Relaxed structures: P42/nmc ZrO2(001) on P-1 Ca2V2O7(101)

4 cells of ZrO2(001) on 1 of Ca2V2O7(101), with [010] along [010]; the film is strained by +1.4% and −4.8% in the plane and +1.2% along its normal. The learned potential PET-MAD placed the film on the substrate, for up to three pairs of terminations. DFT then relaxed up to 6 Å on each side of the interface, with the rest of the substrate held and the rest of the film rigid, and the same atoms of each slab alone.

The interface (16 Ca, 112 O, 16 V and 28 Zr atoms), relaxed in r2SCAN+rVV10:
172
Lattice="6.9153 0 0 -0.3245 7.2178 0 0 0 56" pbc="T T F"
O 3.728 1.116 6.704
Ca 5.85 1.218 7.469
O 1.129 1.813 7.726
V 2.56 0.858 7.877
O 1.918 6.483 8.127
O 5.548 6.729 8.83
O 5.535 2.959 8.9
O 3.378 1.235 9.491
Ca 0.791 3.172 9.71
O 3.06 3.957 9.753
V 4.203 2.744 9.933
V 6.239 6.677 10.346
Ca 2.722 6.163 10.433
O 0.404 5.375 10.486
O 0.493 0.954 10.722
O 4.929 6.436 11.45
O 4.763 2.652 11.517
O 0.947 3.08 12.015
O 2.596 0.37 12.221
O 2.957 4.828 12.531
V 1.275 1.339 12.57
Ca 5.305 4.503 12.803
Ca 4.665 0.888 13.14
O 0.077 0.565 13.409
V 1.782 4.042 13.377
O 0.448 5.014 13.703
O 2.114 2.294 13.927
O 5.176 2.798 14.457
O 4.694 6.179 14.544
O 2.569 4.405 15.205
Ca -0.027 6.465 15.425
O 2.287 7.167 15.478
V 3.383 5.882 15.636
V 5.782 2.761 16.049
O -0.038 1.477 16.207
Ca 2.276 2.178 16.26
O 6.596 4.239 16.48
O 4.471 2.465 17.142
O 3.988 5.846 17.228
O 0.135 6.349 17.758
O 1.801 3.63 17.982
O 2.496 0.86 18.276
V 0.468 4.602 18.308
Ca 4.824 0.537 18.545
Ca 3.86 4.141 18.883
V 1.3 0.076 19.119
O 6.187 3.818 19.152
O -0.033 1.048 19.445
O 1.308 5.546 19.67
O 4.371 6.051 20.2
O 4.213 2.213 20.286
O 2.087 0.44 20.948
Ca 6.407 2.5 21.168
O 1.806 3.201 21.22
V 2.901 1.917 21.378
V 4.976 6.014 21.792
O 6.072 4.729 21.95
Ca 1.47 5.431 22.002
O 6.114 0.273 22.223
O 3.665 5.717 22.884
O 3.507 1.88 22.97
O 6.569 2.384 23.5
O 0.995 6.882 23.725
O 1.691 4.113 24.019
V -0.014 0.637 24.051
Ca 4.018 3.79 24.287
Ca 3.409 0.236 24.578
V 0.513 3.321 24.872
O 5.41 7.077 24.921
O 6.086 4.238 25.338
O 0.891 1.565 25.372
O 3.316 5.567 25.877
O 4.036 2.112 26.038
O 1.449 3.601 26.595
V 2.052 5.179 27.007
O 0.752 6.283 27.045
Ca 5.36 5.642 27.072
Ca 0.922 1.287 27.619
V 4.43 1.85 27.674
O 5.599 0.629 27.775
O 3.007 1.426 28.496
O 2.867 5.195 28.454
O 4.965 3.268 28.6
O 0.541 3.146 28.971
Ca 2.711 3.378 29.718
V 6.295 3.249 30.16
O 6.044 4.848 30.833
O 6.159 1.688 30.891
O 4.102 3.147 31.419
O 1.061 3.396 31.418
O 3.996 6.644 31.429
O 0.969 7.145 31.414
Zr 4.459 1.188 32.282
Zr 0.758 5.4 32.291
Zr 0.904 1.582 32.508
Zr 4.344 4.945 32.46
O 2.447 4.968 33.281
O 2.781 1.494 33.373
O 6.044 1.394 33.491
O 6.1 5.109 33.5
O 0.714 6.994 34.026
O 0.852 3.078 34.137
O 4.36 3.462 34.103
O 4.154 6.769 34.057
Zr 2.595 3.465 35.061
Zr 2.44 7.099 35.096
Zr 5.879 7.052 35.118
Zr 6.065 3.456 35.157
O 6.118 1.625 36.136
O 2.7 1.652 36.096
O 2.486 5.256 36.058
O 5.984 5.253 36.147
O 0.869 3.453 36.714
O 4.321 3.456 36.712
O 0.714 7.069 36.682
O 4.149 7.054 36.686
Zr 0.95 1.649 37.707
Zr 4.407 1.649 37.707
Zr 0.787 5.258 37.707
Zr 4.245 5.258 37.707
O 2.678 1.649 38.787
O 6.136 1.649 38.787
O 2.516 5.258 38.787
O 5.974 5.258 38.787
O 0.869 3.454 39.294
O 4.327 3.454 39.294
O 0.707 7.063 39.294
O 4.164 7.063 39.294
Zr 2.597 3.452 40.374
Zr 6.055 3.452 40.374
Zr 2.435 7.061 40.374
Zr 5.893 7.061 40.374
O 2.676 1.647 41.398
O 6.134 1.647 41.398
O 2.514 5.256 41.398
O 5.972 5.256 41.398
O 0.866 3.453 41.95
O 4.323 3.453 41.95
O 0.703 7.062 41.95
O 4.161 7.062 41.95
Zr 0.95 1.649 42.973
Zr 4.407 1.649 42.973
Zr 0.787 5.258 42.973
Zr 4.245 5.258 42.973
O 2.678 1.653 44.029
O 6.136 1.653 44.029
O 2.516 5.262 44.029
O 5.973 5.262 44.029
O 0.869 3.457 44.606
O 4.327 3.457 44.606
O 0.707 7.066 44.606
O 4.164 7.066 44.606
Zr 2.597 3.449 45.66
Zr 6.054 3.449 45.66
Zr 2.434 7.058 45.66
Zr 5.892 7.058 45.66
O 2.685 1.645 46.622
O 6.143 1.645 46.622
O 2.523 5.254 46.622
O 5.981 5.254 46.622
O 0.877 3.45 47.349
O 4.335 3.45 47.349
O 0.715 7.059 47.349
O 4.172 7.059 47.349
Zr 0.959 1.646 48.28
Zr 4.416 1.646 48.28
Zr 0.796 5.255 48.28
Zr 4.254 5.255 48.28
O 2.687 1.647 49.289
O 6.145 1.647 49.289
O 2.525 5.256 49.289
O 5.982 5.256 49.289

The strained slab of P42/nmc ZrO2(001) alone (56 O and 28 Zr atoms), relaxed in r2SCAN+rVV10:
84
Lattice="6.9153 0 0 -0.3245 7.2178 0 0 0 32" pbc="T T F"
O 1.026 0.814 7.055
O 4.176 3.5 7.083
O 0.868 4.423 7.056
O 3.997 7.108 7.084
Zr 4.31 1.659 8.004
Zr 0.908 2.639 7.957
Zr 4.149 5.267 8.004
Zr 0.752 6.249 7.958
O 5.899 5.828 8.845
O 6.061 2.209 8.854
O 2.609 2.174 8.992
O 2.448 5.773 9.001
O 1.003 0.188 9.799
O 4.443 0.412 9.824
O 0.837 3.796 9.799
O 4.285 4.021 9.824
Zr 2.578 3.459 10.797
Zr 6.016 3.459 10.764
Zr 2.417 7.065 10.802
Zr 5.854 7.07 10.758
O 6.131 1.674 11.745
O 5.968 5.287 11.743
O 2.658 1.68 11.787
O 2.496 5.285 11.79
O 0.846 3.461 12.37
O 4.325 3.454 12.364
O 0.689 7.07 12.371
O 4.159 7.063 12.364
Zr 0.936 1.652 13.371
Zr 4.394 1.652 13.371
Zr 0.774 5.261 13.371
Zr 4.232 5.261 13.371
O 2.665 1.651 14.451
O 6.123 1.651 14.451
O 2.503 5.26 14.451
O 5.96 5.26 14.451
O 0.856 3.456 14.958
O 4.313 3.456 14.958
O 0.694 7.065 14.958
O 4.151 7.065 14.958
Zr 2.584 3.454 16.038
Zr 6.042 3.454 16.038
Zr 2.422 7.063 16.038
Zr 5.879 7.063 16.038
O 2.663 1.65 17.062
O 6.121 1.65 17.062
O 2.501 5.259 17.062
O 5.959 5.259 17.062
O 0.853 3.455 17.614
O 4.31 3.455 17.614
O 0.69 7.064 17.614
O 4.148 7.064 17.614
Zr 0.936 1.652 18.637
Zr 4.394 1.652 18.637
Zr 0.774 5.261 18.637
Zr 4.232 5.261 18.637
O 2.665 1.655 19.693
O 6.122 1.655 19.693
O 2.503 5.264 19.693
O 5.96 5.264 19.693
O 0.856 3.459 20.27
O 4.314 3.459 20.27
O 0.694 7.068 20.27
O 4.151 7.068 20.27
Zr 2.583 3.451 21.324
Zr 6.041 3.451 21.324
Zr 2.421 7.06 21.324
Zr 5.879 7.06 21.324
O 2.672 1.648 22.286
O 6.13 1.648 22.286
O 2.51 5.256 22.286
O 5.968 5.256 22.286
O 0.864 3.452 23.013
O 4.322 3.452 23.013
O 0.702 7.061 23.013
O 4.159 7.061 23.013
Zr 0.945 1.648 23.944
Zr 4.403 1.648 23.944
Zr 0.783 5.257 23.944
Zr 4.241 5.257 23.944
O 2.674 1.649 24.953
O 6.132 1.649 24.953
O 2.512 5.258 24.953
O 5.969 5.258 24.953
